Relaxed structures: Pmc21 AlInN2(100) [wurtzite (11-20)] on Fm-3m BaO(100)

1 cell of AlInN2(100) on 2 of BaO(100), with [010] along [001]; the film is strained by +2.8% and −4.3% in the plane and +1.1% along its normal. The learned potential PET-MAD placed the film on the substrate, for up to three pairs of terminations. DFT then relaxed up to 6 Å on each side of the interface, with the rest of the substrate held and the rest of the film rigid, and the same atoms of each slab alone.

The interface (12 Al, 14 Ba, 12 In, 24 N and 14 O atoms), relaxed in r2SCAN+rVV10:
76
Lattice="3.9007 3.9007 0 -3.9007 3.9007 0 0 0 50.4" pbc="T T F"
Ba -0.001 3.9 6.779
Ba 3.9 3.9 6.779
O -1.955 5.843 6.917
O 1.946 5.843 6.917
Ba -1.947 1.954 9.509
Ba 1.953 1.954 9.509
O -0.007 3.905 9.451
O 3.893 3.905 9.451
Ba 0 0 12.289
O -1.95 1.95 12.289
O 1.95 1.95 12.289
Ba 0 3.901 12.289
O 0 0 15.047
Ba -1.95 1.95 15.047
Ba 1.95 1.95 15.047
O 0 3.901 15.047
Ba 0 0 17.805
O -1.95 1.95 17.805
O 1.95 1.95 17.805
Ba 0 3.901 17.805
O 3.746 3.949 20.455
O -0.048 4.056 20.455
Ba -1.936 5.846 20.561
Ba 1.954 5.836 20.561
Ba 0.109 3.663 23.297
Ba -3.667 3.787 23.297
O -1.798 1.987 23.668
O -1.991 5.695 23.668
N 2.98 3.837 25.421
N 0.06 4.817 25.421
Al 1.849 5.287 25.429
Al -1.391 5.948 25.429
N 1.518 1.864 27.033
N -1.868 2.378 27.034
In -0.012 3.421 27.012
In -3.424 3.908 27.011
N 3.064 3.851 28.685
N 0.043 4.739 28.683
Al 1.834 5.298 28.685
Al -1.407 5.967 28.687
N 1.549 1.905 30.342
N -1.895 2.33 30.342
In -0.051 3.404 30.343
In -3.394 3.937 30.342
N 3.074 3.852 32.004
N 0.03 4.734 32.004
Al 1.827 5.287 32.004
Al -1.406 5.978 32.004
N 1.549 1.905 33.665
N -1.895 2.33 33.666
In -0.051 3.404 33.666
In -3.394 3.937 33.665
N 3.074 3.852 35.327
N 0.03 4.734 35.328
Al 1.827 5.287 35.327
Al -1.406 5.978 35.327
N 1.549 1.905 36.988
N -1.895 2.33 36.989
In -0.051 3.404 36.989
In -3.394 3.937 36.988
N 3.074 3.852 38.65
N 0.03 4.734 38.651
Al 1.827 5.287 38.651
Al -1.406 5.978 38.65
N 1.548 1.906 40.3
N -1.911 2.338 40.299
In -0.059 3.402 40.303
In -3.404 3.948 40.305
N 3.057 3.873 41.996
N 0.019 4.737 41.996
Al 1.806 5.31 41.98
Al -1.416 5.99 41.977
In -0.058 3.267 43.528
In -3.275 3.953 43.528
N 1.509 1.931 43.568
N -1.938 2.387 43.57

The strained slab of Pmc21 AlInN2(100) [wurtzite (11-20)] alone (12 Al, 12 In and 24 N atoms), relaxed in r2SCAN+rVV10:
48
Lattice="3.9007 3.9007 0 -3.9007 3.9007 0 0 0 32" pbc="T T F"
N 3.027 3.902 6.867
N -0.008 4.769 6.867
Al 1.731 5.098 7.165
Al -1.204 6.064 7.166
In -0.092 3.393 8.495
In -3.399 3.985 8.495
N 1.533 1.924 8.611
N -1.929 2.36 8.611
N 3.09 3.867 10.217
N 0.024 4.709 10.216
Al 1.813 5.28 10.257
Al -1.391 5.985 10.258
N 1.546 1.905 11.894
N -1.898 2.33 11.895
In -0.054 3.404 11.895
In -3.397 3.937 11.894
N 3.071 3.852 13.556
N 0.027 4.734 13.557
Al 1.824 5.287 13.556
Al -1.409 5.978 13.556
N 1.546 1.905 15.217
N -1.898 2.33 15.218
In -0.054 3.404 15.219
In -3.397 3.937 15.218
N 3.071 3.852 16.879
N 0.027 4.734 16.88
Al 1.824 5.287 16.88
Al -1.409 5.978 16.879
N 1.546 1.905 18.541
N -1.898 2.33 18.541
In -0.054 3.404 18.542
In -3.397 3.937 18.541
N 3.071 3.852 20.203
N 0.027 4.734 20.203
Al 1.824 5.287 20.203
Al -1.409 5.978 20.203
N 1.545 1.906 21.852
N -1.914 2.338 21.852
In -0.062 3.402 21.856
In -3.407 3.948 21.857
N 3.054 3.873 23.549
N 0.016 4.737 23.549
Al 1.803 5.31 23.532
Al -1.419 5.99 23.53
N 1.506 1.931 25.12
N -1.941 2.387 25.122
In -0.061 3.267 25.081
In -3.278 3.953 25.08

The interface (12 Al, 14 Ba, 12 In, 24 N and 14 O atoms), relaxed in r2SCAN+rVV10:
76
Lattice="3.9007 3.9007 0 -3.9007 3.9007 0 0 0 50.4" pbc="T T F"
Ba -0.001 3.9 6.595
Ba 3.9 3.9 6.595
O -1.955 5.843 6.733
O 1.946 5.843 6.733
Ba -1.947 1.954 9.325
Ba 1.953 1.954 9.325
O -0.007 3.905 9.267
O 3.893 3.905 9.267
Ba 0 0 12.105
O -1.95 1.95 12.105
O 1.95 1.95 12.105
Ba 0 3.901 12.105
O 0 0 14.863
Ba -1.95 1.95 14.863
Ba 1.95 1.95 14.863
O 0 3.901 14.863
Ba 0 0 17.622
O -1.95 1.95 17.622
O 1.95 1.95 17.622
Ba 0 3.901 17.622
O -0.022 3.943 20.322
O 3.865 3.932 20.322
Ba 1.951 5.833 20.379
Ba -1.93 5.853 20.376
Ba 0.016 3.786 23.16
Ba -3.775 3.896 23.161
O 1.961 5.838 23.246
O -1.926 5.853 23.246
In 1.853 5.452 25.479
In -1.539 5.96 25.478
N 3.34 3.941 25.622
N -0.029 4.473 25.622
N 1.013 2.008 27.12
N -1.994 2.901 27.12
Al -0.204 3.476 27.18
Al -3.463 4.119 27.178
N 3.424 3.942 28.849
In 1.832 5.452 28.802
In -1.532 5.98 28.799
N -0.023 4.387 28.851
N 1.058 1.988 30.483
N -1.986 2.871 30.483
Al -0.189 3.423 30.483
Al -3.421 4.115 30.482
N 3.434 3.943 32.144
N -0.01 4.367 32.144
In 1.834 5.441 32.145
In -1.508 5.974 32.144
N 1.058 1.988 33.806
N -1.986 2.871 33.806
Al -0.189 3.423 33.806
Al -3.421 4.115 33.806
N 3.434 3.943 35.467
N -0.01 4.367 35.468
In 1.834 5.441 35.468
In -1.508 5.974 35.467
N 1.058 1.988 37.129
N -1.986 2.871 37.13
Al -0.189 3.423 37.129
Al -3.421 4.115 37.129
N 3.434 3.943 38.79
N -0.01 4.367 38.791
In 1.834 5.441 38.791
In -1.508 5.974 38.79
Al -0.197 3.417 40.425
Al -3.404 4.12 40.422
N 1.08 2.003 40.465
N -1.988 2.844 40.467
N 3.414 3.961 42.073
N -0.043 4.405 42.07
In 1.79 5.434 42.189
In -1.514 6.031 42.188
Al -0.286 3.241 43.506
Al -3.219 4.21 43.506
N 1.008 2.047 43.807
N -2.024 2.915 43.806

The strained slab of Pmc21 AlInN2(100) [wurtzite (11-20)] alone (12 Al, 12 In and 24 N atoms), relaxed in r2SCAN+rVV10:
48
Lattice="3.9007 3.9007 0 -3.9007 3.9007 0 0 0 32" pbc="T T F"
N 3.396 3.95 6.879
N -0.033 4.421 6.88
In 1.845 5.316 6.898
In -1.399 5.973 6.896
N 1.043 2.001 8.445
N -1.986 2.875 8.446
Al -0.199 3.444 8.467
Al -3.429 4.116 8.466
In 1.842 5.434 10.134
In -1.512 5.971 10.13
N 3.443 3.935 10.153
N -0.015 4.369 10.155
N 1.067 1.981 11.797
N -1.977 2.864 11.798
Al -0.18 3.416 11.797
Al -3.412 4.107 11.797
N 3.443 3.936 13.458
N -0.001 4.36 13.459
In 1.843 5.434 13.46
In -1.499 5.967 13.459
N 1.067 1.981 15.12
N -1.977 2.864 15.121
Al -0.18 3.416 15.121
Al -3.412 4.107 15.12
N 3.443 3.936 16.782
N -0.001 4.36 16.782
In 1.843 5.434 16.783
In -1.499 5.967 16.782
N 1.067 1.981 18.444
N -1.977 2.864 18.444
Al -0.18 3.416 18.444
Al -3.412 4.107 18.444
N 3.443 3.936 20.105
N -0.001 4.36 20.105
In 1.843 5.434 20.106
In -1.499 5.967 20.105
Al -0.188 3.41 21.739
Al -3.395 4.113 21.737
N 1.089 1.996 21.78
N -1.979 2.837 21.782
N 3.423 3.954 23.387
N -0.034 4.398 23.384
In 1.799 5.427 23.504
In -1.506 6.024 23.503
Al -0.277 3.234 24.821
Al -3.21 4.203 24.82
N 1.017 2.04 25.122
N -2.015 2.908 25.121
